Relaxed crystal structures

TiMo (Pm-3m), relaxed in r2SCAN:
{"group": "Pm-3m", "cell": {"a": 3.153}, "sites": [["Ti", "1a", 0, 0, 0], ["Mo", "1b", 0.5, 0.5, 0.5]]}

Ti2Ta3Mo4 (I4/mmm), relaxed in LDA:
{"group": "I4/mmm", "cell": {"a": 3.159, "c": 28.237}, "sites": [["Ta", "2a", 0, 0, 0], ["Mo", "4e", 0, 0, 0.4445], ["Ti", "4e", 0, 0, 0.1103], ["Mo", "4e", 0, 0, 0.3346], ["Ta", "4e", 0, 0, 0.2191]]}

Ti2Nb3Mo4 (P-3m1), relaxed in r2SCAN:
{"group": "P-3m1", "cell": {"a": 4.557, "c": 8.233}, "sites": [["Ti", "2d", "1/3", "2/3", 0.2161], ["Nb", "1a", 0, 0, 0], ["Nb", "2d", "1/3", "2/3", 0.5695], ["Mo", "2c", 0, 0, 0.3368], ["Mo", "2d", "1/3", "2/3", 0.8907]]}

Ti2Nb3Mo4 (I4/mmm), relaxed in r2SCAN:
{"group": "I4/mmm", "cell": {"a": 3.208, "c": 28.705}, "sites": [["Nb", "2a", 0, 0, 0], ["Mo", "4e", 0, 0, 0.4449], ["Ti", "4e", 0, 0, 0.1104], ["Mo", "4e", 0, 0, 0.3339], ["Nb", "4e", 0, 0, 0.2192]]}
